Relaxed surfaces of MgSc2O4 (Fd-3m)

Miller indices refer to the conventional cell with roughly a = 8.7 Å. A slab's termination, or an adsorbate's site, needn't be the most stable one. Unless it was free, the lattice is the bulk crystal's, which may come from another functional.

A (100) slab (12 Mg, 48 O and 24 Sc atoms), relaxed in r2SCAN:
84
Lattice="8.7457 0 0 0 8.7457 0 0 0 28.0185" pbc="T T F"
Mg 8.389 0.358 8.442
O 2.102 0.143 8.475
O 4.231 2.052 8.518
O 6.697 4.517 8.521
O 8.605 6.647 8.476
Sc 4.253 0.041 8.607
Sc 2.242 2.218 8.627
O 0.088 2.28 8.596
Sc 8.707 4.498 8.612
Sc 6.531 6.506 8.631
O 6.468 8.661 8.598
O 1.97 4.229 8.676
O 4.52 6.778 8.671
Mg 5.463 3.284 9.486
Mg 1.283 7.465 9.594
O 8.635 0.111 10.583
O 4.394 8.689 10.644
Sc 6.479 0.042 10.717
O 2.088 2.269 10.673
Sc 8.709 2.266 10.712
O 0.057 4.353 10.651
Sc 2.221 4.365 10.686
Sc 4.379 6.529 10.679
O 6.477 6.659 10.678
O 6.62 2.134 10.801
O 4.318 4.436 10.793
O 2.306 6.44 10.839
Mg 3.261 1.115 11.821
Mg 7.625 5.48 11.832
O 6.645 0.08 12.801
O 8.67 2.103 12.798
O 2.276 4.439 12.839
O 4.309 6.474 12.835
Sc 0.014 8.733 12.829
Sc 6.564 2.197 12.908
Sc 4.386 4.375 12.893
Sc 2.212 6.537 12.916
O 0.08 6.645 12.949
O 2.094 8.659 12.945
O 4.46 2.263 12.967
O 6.497 4.3 13.032
Mg 1.088 3.28 13.984
Mg 5.466 7.653 13.984
O 0.057 8.673 14.935
O 6.474 2.273 15.019
O 4.46 4.287 15.023
O 2.094 6.636 15
Sc 2.168 0.002 15.075
O 4.278 0.066 15.128
O 2.245 2.101 15.133
Sc 4.342 2.165 15.051
Sc 6.54 4.36 15.138
Sc 8.735 6.57 15.059
O 8.655 4.453 15.167
O 6.63 6.476 15.17
Mg 7.675 1.107 16.135
Mg 3.293 5.488 16.146
O 4.248 2.067 17.129
O 2.236 0.063 17.174
O 8.679 6.507 17.166
Sc 2.175 2.156 17.288
O 0.077 2.286 17.29
O 2.16 4.317 17.323
Sc 0.075 4.414 17.251
O 4.466 6.642 17.295
Sc 6.59 6.639 17.256
Sc 4.333 8.738 17.281
O 6.497 8.726 17.317
O 6.665 4.484 17.385
Mg 5.271 3.092 18.373
Mg 1.091 7.657 18.481
Sc 0.023 2.133 19.337
O 2.034 2.405 19.297
Sc 4.312 6.591 19.341
O 4.583 8.602 19.292
Sc 6.592 0.125 19.356
O 8.603 0.145 19.446
O 0.086 4.288 19.369
Sc 2.301 4.414 19.361
O 2.323 6.425 19.449
O 6.466 6.652 19.371
O 6.694 2.274 19.492
O 4.452 4.516 19.492
Mg 6.911 4.731 19.526
